Relaxed structures: Ti2PdN

One point defect at a time was put into Ti2PdN: N vacancy; Ti vacancy; Pd interstitial. The perfect cell has 32 atoms. Its lattice was held, and the atoms relaxed.

Ti2PdN (P63/mmc), relaxed in r2SCAN+SOC:
{"group": "P6_3/mmc", "cell": {"a": 2.966, "c": 13.297}, "sites": [["N", "2a", 0, 0, 0], ["Pd", "2c", "1/3", "2/3", 0.25], ["Ti", "4f", "1/3", "2/3", 0.5883]]}

A neutral N vacancy in Ti2PdN (P63/mmc), 32-atom cell, relaxed in r2SCAN:
{"group": "P-3m1", "cell": {"a": 5.932, "c": 13.298}, "sites": [["N", "1b", 0, 0, 0.5], ["N", "3e", 0, 0.5, 0], ["N", "3f", 0, 0.5, 0.5], ["Pd", "2d", "1/3", "2/3", 0.7494], ["Pd", "6i", 0.1668, 0.3337, 0.249], ["Ti", "2d", "1/3", "2/3", 0.0858], ["Ti", "2d", "1/3", "2/3", 0.4112], ["Ti", "6i", 0.1663, 0.3326, 0.5882], ["Ti", "6i", 0.1711, 0.3422, 0.9096]]}

A neutral N vacancy in Ti2PdN (P63/mmc), 32-atom cell, relaxed in PBEsol:
{"group": "P-3m1", "cell": {"a": 5.884, "c": 13.227}, "sites": [["N", "1b", 0, 0, 0.5], ["N", "3e", 0, 0.5, 0], ["N", "3f", 0, 0.5, 0.5], ["Pd", "2d", "1/3", "2/3", 0.7494], ["Pd", "6i", 0.1667, 0.3333, 0.2491], ["Ti", "2d", "1/3", "2/3", 0.0858], ["Ti", "2d", "1/3", "2/3", 0.4116], ["Ti", "6i", 0.1665, 0.333, 0.5879], ["Ti", "6i", 0.1712, 0.3424, 0.9099]]}

A neutral N vacancy in Ti2PdN (P63/mmc), 32-atom cell, relaxed in r2SCAN+SOC:
{"group": "P-3m1", "cell": {"a": 5.932, "c": 13.297}, "sites": [["N", "1b", 0, 0, 0.5], ["N", "3e", 0, 0.5, 0], ["N", "3f", 0, 0.5, 0.5], ["Pd", "2d", "1/3", "2/3", 0.7494], ["Pd", "6i", 0.1668, 0.3337, 0.249], ["Ti", "2d", "1/3", "2/3", 0.0858], ["Ti", "2d", "1/3", "2/3", 0.4112], ["Ti", "6i", 0.1663, 0.3326, 0.5882], ["Ti", "6i", 0.1711, 0.3422, 0.9097]]}

A neutral Ti vacancy in Ti2PdN (P63/mmc), 32-atom cell, relaxed in r2SCAN:
{"group": "P3m1", "cell": {"a": 5.932, "c": 13.298}, "sites": [["N", "1b", "1/3", "2/3", 0.5045], ["N", "1b", "1/3", "2/3", 0.9979], ["N", "3d", 0.3336, 0.1668, 0], ["N", "3d", 0.3455, 0.1727, 0.4983], ["Pd", "1a", 0, 0, 0.2519], ["Pd", "1c", "2/3", "1/3", 0.7487], ["Pd", "3d", 0.0034, 0.5017, 0.2502], ["Pd", "3d", 0.1659, 0.3318, 0.7503], ["Ti", "1a", 0, 0, 0.9113], ["Ti", "1c", "2/3", "1/3", 0.0886], ["Ti", "1c", "2/3", "1/3", 0.4024], ["Ti", "3d", 0.1637, 0.3275, 0.4184], ["Ti", "3d", 0.1671, 0.3343, 0.0879], ["Ti", "3d", 0.5006, 0.0013, 0.9102], ["Ti", "3d", 0.5054, 0.0108, 0.5869]]}

A neutral Ti vacancy in Ti2PdN (P63/mmc), 32-atom cell, relaxed in PBEsol:
{"group": "P3m1", "cell": {"a": 5.884, "c": 13.227}, "sites": [["N", "1b", "1/3", "2/3", 0.5042], ["N", "1b", "1/3", "2/3", 0.9982], ["N", "3d", 0.3336, 0.1668, 0.9997], ["N", "3d", 0.3439, 0.1719, 0.4987], ["Pd", "1a", 0, 0, 0.2519], ["Pd", "1c", "2/3", "1/3", 0.7493], ["Pd", "3d", 0.0037, 0.5019, 0.2502], ["Pd", "3d", 0.1653, 0.3306, 0.7499], ["Ti", "1a", 0, 0, 0.9115], ["Ti", "1c", "2/3", "1/3", 0.0879], ["Ti", "1c", "2/3", "1/3", 0.4034], ["Ti", "3d", 0.1638, 0.3277, 0.4184], ["Ti", "3d", 0.1669, 0.3338, 0.0875], ["Ti", "3d", 0.5003, 0.0007, 0.9106], ["Ti", "3d", 0.5049, 0.0097, 0.5869]]}

A neutral Ti vacancy in Ti2PdN (P63/mmc), 32-atom cell, relaxed in r2SCAN+SOC:
{"group": "P3m1", "cell": {"a": 5.932, "c": 13.297}, "sites": [["N", "1b", "1/3", "2/3", 0.5045], ["N", "1b", "1/3", "2/3", 0.9979], ["N", "3d", 0.3336, 0.1668, 0], ["N", "3d", 0.3455, 0.1728, 0.4983], ["Pd", "1a", 0, 0, 0.2518], ["Pd", "1c", "2/3", "1/3", 0.7487], ["Pd", "3d", 0.0034, 0.5017, 0.2502], ["Pd", "3d", 0.1659, 0.3318, 0.7503], ["Ti", "1a", 0, 0, 0.9113], ["Ti", "1c", "2/3", "1/3", 0.0886], ["Ti", "1c", "2/3", "1/3", 0.4025], ["Ti", "3d", 0.1637, 0.3275, 0.4184], ["Ti", "3d", 0.1671, 0.3342, 0.0878], ["Ti", "3d", 0.5006, 0.0012, 0.9102], ["Ti", "3d", 0.5054, 0.0108, 0.5869]]}

A neutral Pd interstitial in Ti2PdN (P63/mmc), 32-atom cell, relaxed in PBEsol:
{"group": "P3", "cell": {"a": 5.884, "c": 13.227}, "sites": [["N", "1c", "2/3", "1/3", 0.0035], ["N", "1c", "2/3", "1/3", 0.4888], ["N", "3d", 0.1604, 0.329, 0.0087], ["N", "3d", 0.1674, 0.8317, 0.4936], ["Pd", "1a", 0, 0, 0.7216], ["Pd", "1b", "1/3", "2/3", 0.2498], ["Pd", "1c", "2/3", "1/3", 0.7221], ["Pd", "3d", 0.094, 0.4258, 0.7707], ["Pd", "3d", 0.3333, 0.1668, 0.2498], ["Ti", "1a", 0, 0, 0.093], ["Ti", "1a", 0, 0, 0.4071], ["Ti", "1b", "1/3", "2/3", 0.5849], ["Ti", "1b", "1/3", "2/3", 0.9301], ["Ti", "3d", 0.0029, 0.5014, 0.4069], ["Ti", "3d", 0.3322, 0.1815, 0.9166], ["Ti", "3d", 0.3341, 0.1662, 0.5771], ["Ti", "3d", 0.501, 0.0039, 0.093]]}

A neutral Pd interstitial in Ti2PdN (P63/mmc), 32-atom cell, relaxed in r2SCAN+SOC:
{"group": "P3", "cell": {"a": 5.932, "c": 13.297}, "sites": [["N", "1c", "2/3", "1/3", 0.0039], ["N", "1c", "2/3", "1/3", 0.4882], ["N", "3d", 0.1613, 0.3294, 0.009], ["N", "3d", 0.167, 0.832, 0.4934], ["Pd", "1a", 0, 0, 0.7212], ["Pd", "1b", "1/3", "2/3", 0.25], ["Pd", "1c", "2/3", "1/3", 0.7214], ["Pd", "3d", 0.0931, 0.426, 0.771], ["Pd", "3d", 0.3333, 0.1668, 0.2497], ["Ti", "1a", 0, 0, 0.0931], ["Ti", "1a", 0, 0, 0.4067], ["Ti", "1b", "1/3", "2/3", 0.585], ["Ti", "1b", "1/3", "2/3", 0.9298], ["Ti", "3d", 0.0029, 0.5014, 0.4066], ["Ti", "3d", 0.3318, 0.181, 0.9166], ["Ti", "3d", 0.3346, 0.1665, 0.577], ["Ti", "3d", 0.5003, 0.0036, 0.0935]]}
